Relaxed structures: Fm-3m CeO2(110) on Cc Ga2Se3(010)

2 cells of CeO2(110) on 1 of Ga2Se3(010), with [1-12] along [001]; the film is strained by +1.4% and −0.1% in the plane and −0.6% along its normal. The learned potential PET-MAD placed the film on the substrate, for up to three pairs of terminations. DFT then relaxed up to 6 Å on each side of the interface, with the rest of the substrate held and the rest of the film rigid, and the same atoms of each slab alone.

The interface (20 Ce, 16 Ga, 40 O and 24 Se atoms), relaxed in r2SCAN+rVV10:
100
Lattice="6.6577 0 0 -2.1419 6.3271 0 0 0 56" pbc="T T F"
Se 2.2 5.337 7.617
Se 0.116 2.292 7.77
Ga 6.29 0.073 8.225
Se 3.291 2.235 9.602
Ga 5.602 2.98 9.706
Ga 1.281 6.078 9.686
Se -1.085 5.409 9.891
Ga 2.27 3.164 11.629
Se 0.042 2.112 11.719
Se 2.345 5.493 11.701
Se 3.365 2.11 13.563
Ga 5.58 3.166 13.627
Se -0.95 5.497 13.583
Se 2.21 5.426 15.445
Ga 4.553 6.135 15.52
Ga 2.296 2.971 15.592
Se -0.048 2.263 15.667
Ga 3.322 0.002 17.485
Se 3.45 2.333 17.529
Se -1.035 5.274 17.549
Se 0.121 2.333 19.415
Se 2.294 5.274 19.395
Ga 6.651 0.002 19.459
Se 3.281 2.263 21.277
Ga 5.624 2.971 21.352
Ga 1.225 6.135 21.424
Se -1.119 5.426 21.499
Ga 2.251 3.166 23.317
Se 0.036 2.11 23.381
Se 2.379 5.497 23.361
Se 3.345 2.102 25.231
Se -0.973 5.49 25.182
Ga 5.555 3.172 25.282
Ga 2.224 3.159 27.127
Ga 4.438 6.076 27.083
Se -0.045 2.237 27.301
Se 2.119 5.52 27.289
Se 3.408 2.473 29.116
Se -1.277 5.246 29.17
Ga 2.431 0.491 29.86
O 1.425 6.015 31.114
O 1.391 1.25 31.3
Ce 5.83 0.44 31.402
Ce 1.426 3.606 31.402
O -0.714 2.736 31.465
O 3.454 4.521 31.615
O 4.689 1.161 33.204
O 2.48 2.749 33.238
Ce 4.754 3.597 33.165
O 0.379 4.45 33.194
O -1.832 6.035 33.228
Ce 2.489 0.447 33.25
Ce 5.827 0.433 35.148
O -0.796 2.805 35.097
Ce 1.429 3.6 35.147
O 3.652 4.394 35.111
O 1.396 1.226 35.159
O 1.454 5.971 35.152
Ce 2.498 0.435 37.034
O 4.725 1.227 37.034
O 2.528 2.807 37.035
Ce 4.755 3.598 37.034
O 0.325 4.391 37.034
O -1.872 5.97 37.035
Ce 5.826 0.435 38.939
O 1.396 1.227 38.939
O -0.801 2.807 38.94
Ce 1.427 3.598 38.939
O 3.654 4.391 38.939
O 1.457 5.97 38.94
Ce 2.498 0.435 40.844
O 4.725 1.227 40.845
O 2.528 2.807 40.845
Ce 4.755 3.598 40.844
O 0.325 4.391 40.845
O -1.872 5.97 40.845
Ce 5.826 0.435 42.75
O 1.396 1.227 42.75
Ce 1.427 3.598 42.75
O 3.654 4.391 42.75
O -0.801 2.807 42.75
O 1.457 5.97 42.75
Ce 2.498 0.437 44.595
O 4.724 1.226 44.642
O 2.533 2.803 44.642
Ce 4.756 3.6 44.595
O 0.324 4.39 44.642
O -1.866 5.967 44.642
O 1.399 1.227 46.548
O -0.811 2.81 46.544
O 3.657 4.39 46.548
O 1.447 5.974 46.544
Ce 5.826 0.434 46.662
Ce 1.426 3.598 46.662
Ce 2.501 0.437 48.271
Ce 4.759 3.6 48.271
O 4.675 1.259 48.392
O 2.598 2.762 48.395
O 0.275 4.422 48.392
O -1.802 5.925 48.395

The strained slab of Fm-3m CeO2(110) alone (20 Ce and 40 O atoms), relaxed in r2SCAN+rVV10:
60
Lattice="6.6577 0 0 -2.1419 6.3271 0 0 0 30.24" pbc="T T F"
O 1.323 1.271 6.598
O -0.753 2.774 6.6
O 3.581 4.436 6.598
O 1.505 5.937 6.6
Ce 5.815 0.439 6.725
Ce 1.415 3.603 6.725
Ce 2.487 0.44 8.366
Ce 4.745 3.603 8.366
O 4.722 1.229 8.459
O 2.51 2.814 8.458
O 0.322 4.392 8.459
O -1.889 5.977 8.458
Ce 5.814 0.44 10.396
O 1.382 1.233 10.362
O -0.81 2.81 10.362
Ce 1.414 3.603 10.396
O 3.64 4.397 10.362
O 1.448 5.973 10.362
Ce 2.485 0.44 12.262
O 4.712 1.232 12.262
O 2.516 2.812 12.262
Ce 4.743 3.603 12.262
O 0.313 4.396 12.262
O -1.884 5.975 12.262
Ce 5.814 0.44 14.167
O 1.383 1.232 14.167
O -0.813 2.812 14.167
Ce 1.414 3.603 14.167
O 3.641 4.396 14.167
O 1.445 5.975 14.167
Ce 2.485 0.44 16.072
O 4.712 1.232 16.072
O 2.516 2.812 16.073
Ce 4.743 3.603 16.072
O 0.313 4.396 16.072
O -1.884 5.975 16.073
Ce 5.814 0.44 17.977
O 1.383 1.232 17.977
O -0.813 2.812 17.978
Ce 1.414 3.603 17.977
O 3.641 4.396 17.977
O 1.445 5.975 17.978
Ce 2.486 0.442 19.822
Ce 4.744 3.605 19.822
O 4.711 1.232 19.87
O 2.521 2.808 19.87
O 0.312 4.395 19.87
O -1.879 5.972 19.87
O 1.387 1.232 21.775
O -0.824 2.815 21.771
O 3.645 4.396 21.775
O 1.434 5.979 21.771
Ce 5.814 0.439 21.889
Ce 1.414 3.603 21.889
Ce 2.488 0.442 23.499
Ce 4.746 3.605 23.499
O 4.662 1.264 23.62
O 2.586 2.767 23.623
O 0.262 4.428 23.62
O -1.814 5.93 23.623
